Relaxed structures: R-3m Pt3Te4(0001) on R-3m NaLuS2(0001)

2 cells of Pt3Te4(0001) on 2 of NaLuS2(0001), with [1-210] along [11-20]; the film is strained by −3.3% and −3.3% in the plane and +5.3% along its normal. The learned potential PET-MAD placed the film on the substrate, for up to three pairs of terminations. DFT then relaxed up to 6 Å on each side of the interface, with the rest of the substrate held and the rest of the film rigid, and the same atoms of each slab alone.

The interface (6 Lu, 6 Na, 6 Pt, 12 S and 8 Te atoms), relaxed in r2SCAN+rVV10:
38
Lattice="-1.9324 3.347 0 -5.7972 -3.347 0 0 0 44.8" pbc="T T F"
Na -3.891 -0.014 6.834
S -5.805 -1.118 8.245
S -1.93 -1.113 8.203
Lu -3.889 -2.242 9.731
Lu -1.919 1.123 9.702
S -3.853 0.009 11.199
S -0.014 -0.007 11.205
Na -5.797 -1.116 12.98
Na -1.932 -1.116 12.98
S -3.865 -2.231 14.771
S -1.932 1.116 14.771
Lu -3.865 0 16.25
Lu 0 0 16.25
S -5.797 -1.116 17.728
S -1.932 -1.116 17.728
Na -3.865 -2.231 19.519
Na -1.932 1.116 19.519
S -5.786 -3.339 21.314
S -3.87 -0.002 21.325
Lu -5.815 -1.125 22.81
Lu -1.911 -1.102 22.792
S -3.871 -2.233 24.268
S -1.923 1.122 24.259
Na -3.85 0.011 25.715
Te -5.842 -1.136 28.024
Te -1.941 -1.115 28.072
Pt -3.899 -0.014 29.344
Pt -0.013 -0.001 29.355
Pt -3.882 -2.236 30.869
Pt -1.954 1.109 30.875
Te -5.81 -1.117 32.17
Te -1.945 -1.117 32.181
Te -3.942 -0.036 34.939
Te -0.077 -0.036 34.939
Pt -3.942 -2.268 36.398
Pt -2.01 1.079 36.398
Te -5.874 -1.154 37.887
Te -2.01 -1.154 37.887

The slab of R-3m NaLuS2(0001) alone (6 Lu, 6 Na and 12 S atoms), relaxed in r2SCAN+rVV10:
24
Lattice="-1.9324 3.347 0 -5.7972 -3.347 0 0 0 32" pbc="T T F"
Na -3.891 -0.014 6.584
S -5.805 -1.118 7.995
S -1.93 -1.113 7.953
Lu -3.889 -2.242 9.48
Lu -1.919 1.123 9.451
S -3.853 0.009 10.948
S -0.014 -0.007 10.954
Na -5.797 -1.116 12.729
Na -1.932 -1.116 12.729
S -3.865 -2.231 14.521
S -1.932 1.116 14.521
Lu -3.865 0 15.999
Lu 0 0 15.999
S -5.797 -1.116 17.477
S -1.932 -1.116 17.477
Na -3.865 -2.231 19.268
Na -1.932 1.116 19.268
S -5.783 -3.338 21.065
S -3.879 -0.008 21.071
Lu -1.912 -1.103 22.527
Lu -5.818 -1.128 22.558
S -3.869 -2.233 24.04
S -1.929 1.118 24.001
Na -3.842 0.014 25.422

The strained slab of R-3m Pt3Te4(0001) alone (6 Pt and 8 Te atoms), relaxed in r2SCAN+rVV10:
14
Lattice="-1.9324 3.347 0 -5.7972 -3.347 0 0 0 23.04" pbc="T T F"
Te -5.8 -1.11 6.603
Te -1.935 -1.11 6.603
Pt -5.799 -3.341 7.904
Pt -3.866 0.006 7.904
Pt -3.863 -2.223 9.43
Pt -1.931 1.124 9.43
Te -5.79 -1.104 10.732
Te -1.926 -1.104 10.732
Te -3.886 -0.001 13.528
Te -0.021 -0.001 13.528
Pt -3.886 -2.232 14.987
Pt -1.954 1.115 14.987
Te -5.818 -1.119 16.476
Te -1.953 -1.119 16.476

The interface (6 Lu, 6 Na, 6 Pt, 12 S and 8 Te atoms), relaxed in r2SCAN+rVV10:
38
Lattice="-1.9324 3.347 0 -5.7972 -3.347 0 0 0 44.8" pbc="T T F"
Na -3.891 -0.014 6.832
S -5.805 -1.118 8.243
S -1.93 -1.113 8.201
Lu -3.889 -2.242 9.728
Lu -1.919 1.123 9.7
S -3.853 0.009 11.196
S -0.014 -0.007 11.202
Na -5.797 -1.116 12.978
Na -1.932 -1.116 12.978
S -3.865 -2.231 14.769
S -1.932 1.116 14.769
Lu -3.865 0 16.247
Lu 0 0 16.247
S -5.797 -1.116 17.725
S -1.932 -1.116 17.725
Na -3.865 -2.231 19.516
Na -1.932 1.116 19.516
S -7.72 0.005 21.304
S -3.873 -0.006 21.315
Lu -5.818 -1.129 22.8
Lu -3.845 2.242 22.782
S -5.806 1.109 24.262
S -1.926 1.119 24.252
Na -3.852 0.006 25.696
Te -5.831 -1.139 28.09
Te -3.879 2.22 28.121
Pt -3.895 -0.021 29.575
Pt -1.947 3.336 29.566
Te -5.821 1.099 31.013
Te -1.951 1.102 31.019
Te -5.877 -1.165 33.734
Te -3.944 2.182 33.734
Pt -3.944 -0.05 35.057
Pt -2.011 3.297 35.057
Pt -5.878 1.064 36.578
Pt -2.013 1.064 36.578
Te -5.877 -1.167 37.893
Te -3.945 2.18 37.893

The strained slab of R-3m Pt3Te4(0001) alone (6 Pt and 8 Te atoms), relaxed in r2SCAN+rVV10:
14
Lattice="-1.9324 3.347 0 -5.7972 -3.347 0 0 0 23.04" pbc="T T F"
Te -5.797 -1.117 6.62
Te -3.864 2.229 6.62
Pt -7.727 -0.001 8.081
Pt -3.862 -0.001 8.08
Te -5.792 1.116 9.523
Te -1.927 1.116 9.523
Te -5.814 -1.125 12.317
Te -1.949 -1.125 12.317
Pt -3.88 -0.01 13.64
Pt -1.948 3.337 13.64
Pt -5.815 1.104 15.161
Pt -1.95 1.104 15.161
Te -5.814 -1.127 16.476
Te -3.882 2.22 16.476
